Relaxed structures: Fm-3m K2PdCl6(110) on F-43m GaAs(110)

1 cell of K2PdCl6(110) on 3 of GaAs(110), with [1-10] along [1-1-2]; the film is strained by +1.7% and +1.7% in the plane and −1.0% along its normal. The learned potential PET-MAD placed the film on the substrate, for up to three pairs of terminations. DFT then relaxed up to 6 Å on each side of the interface, with the rest of the substrate held and the rest of the film rigid, and the same atoms of each slab alone.

The interface (36 As, 42 Cl, 36 Ga, 14 K and 7 Pd atoms), relaxed in r2SCAN+rVV10:
135
Lattice="3.9949 5.6497 0 -7.9899 5.6497 0 0 0 61.44" pbc="T T F"
As -0.008 1.229 6.919
As -4.003 6.878 6.919
As -0.008 6.878 6.919
Ga -2.005 2.421 7.588
Ga -6 8.071 7.588
Ga -2.005 8.071 7.588
Ga -0.001 0.015 9.072
Ga -3.996 5.665 9.072
Ga -0.001 5.665 9.072
As -5.995 4.246 9.172
As -2 4.246 9.172
As 1.995 4.246 9.172
As -0.001 1.387 11.138
As -3.996 7.037 11.138
As -0.001 7.037 11.138
Ga -1.998 2.811 11.17
Ga -5.993 8.46 11.17
Ga -1.998 8.46 11.17
Ga 0 0 13.152
As -5.992 4.237 13.152
As -1.998 4.237 13.152
As 1.998 4.237 13.152
Ga -3.995 5.65 13.152
Ga 0 5.65 13.152
As 0 1.412 15.149
Ga -1.998 2.825 15.149
Ga 1.998 2.825 15.149
As -3.995 7.062 15.149
As 0 7.062 15.149
Ga -1.998 8.475 15.149
Ga 0 0 17.147
As -5.992 4.237 17.147
As -1.998 4.237 17.147
As 1.998 4.237 17.147
Ga -3.995 5.65 17.147
Ga 0 5.65 17.147
As 0 1.412 19.144
Ga -1.998 2.825 19.144
Ga 1.998 2.825 19.144
As -3.995 7.062 19.144
As 0 7.062 19.144
Ga -1.998 8.475 19.144
Ga 0 0 21.141
As -5.992 4.237 21.141
As -1.998 4.237 21.141
As 1.998 4.237 21.141
Ga -3.995 5.65 21.141
Ga 0 5.65 21.141
As 0 1.412 23.139
Ga -1.998 2.825 23.139
Ga 1.998 2.825 23.139
As -3.995 7.062 23.139
As 0 7.062 23.139
Ga -1.998 8.475 23.139
As -6.009 4.275 25.071
Ga -3.981 5.643 25.122
Ga 0.015 5.633 25.116
As -1.989 4.212 25.177
As 1.997 4.203 25.176
Ga 3.961 5.67 25.153
Ga -2.011 8.425 26.962
As -4.02 7.07 27.104
As 0.022 7.093 27.088
As 0.012 1.401 27.189
Ga -1.973 2.886 27.279
Ga 1.985 2.877 27.273
Ga -0.063 5.321 28.722
As -5.973 4.264 28.877
Ga -3.841 5.534 28.987
Ga 3.824 5.504 29.101
As 1.898 4.094 29.412
As -1.983 4.067 29.456
Cl -1.571 8.236 30.291
Cl -4.516 6.861 30.783
Cl 0.106 1.056 31.074
Pd -6.014 5.6 32.089
Cl -4.236 4.384 32.884
K 1.576 4.158 32.966
K -2.524 7.135 33.214
Cl -3.429 10.055 33.43
Cl 0.785 7.111 34.377
Cl -5.477 7.318 34.373
Cl -1.174 4.439 34.451
K -4.254 4.524 36.084
Cl 1.726 4.452 36.077
Pd -0.161 5.812 36.077
K -0.119 1.558 36.151
Cl -2.072 7.186 36.172
Cl -1.11 4.459 37.705
Cl 0.795 7.164 37.702
Cl -5.196 7.159 37.807
Cl -3.112 10.11 37.807
Cl -0.06 1.505 39.443
K 1.843 4.391 39.44
Cl -4.253 4.461 39.44
Pd -6.151 5.809 39.44
K -2.165 7.227 39.442
Cl -5.198 7.164 41.07
Cl -3.108 10.109 41.073
Cl -1.114 4.461 41.175
Cl 0.797 7.159 41.175
K -0.167 1.577 42.81
K -4.149 4.391 42.809
Cl 1.74 4.461 42.808
Pd -0.158 5.809 42.808
Cl -2.057 7.154 42.812
Cl -1.11 4.459 44.441
Cl 0.795 7.164 44.438
Cl -5.196 7.159 44.544
Cl -3.112 10.11 44.544
Cl -0.06 1.505 46.18
K 1.843 4.391 46.177
Cl -4.253 4.461 46.177
Pd -6.151 5.809 46.176
K -2.165 7.227 46.179
Cl -5.198 7.164 47.807
Cl -3.108 10.109 47.81
Cl -1.114 4.461 47.912
Cl 0.797 7.159 47.912
K -0.161 1.572 49.528
K -4.159 4.396 49.531
Cl 1.739 4.465 49.521
Cl -2.054 7.15 49.527
Pd -0.157 5.808 49.551
Cl -1.101 4.475 51.214
Cl -5.208 7.141 51.23
Cl 0.785 7.146 51.214
Cl -3.102 10.125 51.236
K 2.028 4.257 52.727
K -2.355 7.362 52.732
Cl -0.06 1.504 52.883
Cl -4.254 4.465 52.888
Pd -6.152 5.81 52.903
Cl -5.188 7.184 54.495
Cl -3.128 10.096 54.496

The strained slab of Fm-3m K2PdCl6(110) alone (42 Cl, 14 K and 7 Pd atoms), relaxed in r2SCAN+rVV10:
63
Lattice="3.9949 5.6497 0 -7.9899 5.6497 0 0 0 38.4" pbc="T T F"
Cl -5.166 7.214 7.529
Cl -3.112 10.118 7.528
Cl -4.233 4.495 9.149
Pd -6.136 5.84 9.121
Cl -0.048 1.536 9.151
K 2.072 4.274 9.265
K -2.361 7.409 9.262
Cl -1.087 4.499 10.798
Cl -5.188 7.181 10.792
Cl 0.8 7.175 10.795
Cl -3.089 10.149 10.792
K -0.15 1.61 12.461
K -4.137 4.424 12.46
Cl 1.757 4.499 12.479
Pd -0.143 5.839 12.453
Cl -2.043 7.178 12.477
Cl -1.094 4.488 14.096
Cl 0.81 7.192 14.094
Cl -5.18 7.187 14.199
Cl -3.096 10.139 14.199
Cl -0.044 1.533 15.835
K 1.859 4.419 15.832
Cl -4.237 4.489 15.832
Pd -6.135 5.837 15.831
K -2.149 7.255 15.834
Cl -5.182 7.192 17.462
Cl -3.092 10.137 17.465
Cl -1.099 4.489 17.567
Cl 0.812 7.187 17.567
K -0.152 1.605 19.202
K -4.133 4.419 19.201
Cl 1.756 4.489 19.2
Pd -0.142 5.837 19.2
Cl -2.042 7.183 19.203
Cl -1.094 4.488 20.833
Cl 0.81 7.192 20.83
Cl -5.18 7.187 20.935
Cl -3.096 10.139 20.936
Cl -0.044 1.533 22.572
K 1.859 4.419 22.569
Cl -4.237 4.489 22.568
Pd -6.135 5.837 22.568
K -2.149 7.255 22.57
Cl -5.182 7.192 24.198
Cl -3.092 10.137 24.201
Cl -1.099 4.489 24.304
Cl 0.812 7.187 24.304
K -0.146 1.6 25.919
K -4.144 4.424 25.923
Cl 1.755 4.493 25.913
Pd -0.141 5.837 25.943
Cl -2.038 7.178 25.919
Cl -1.086 4.503 27.606
Cl -5.193 7.17 27.622
Cl 0.801 7.174 27.606
Cl -3.086 10.153 27.627
K 2.044 4.286 29.118
K -2.339 7.391 29.124
Cl -0.045 1.532 29.274
Cl -4.239 4.493 29.28
Pd -6.137 5.839 29.295
Cl -5.173 7.212 30.886
Cl -3.113 10.124 30.887
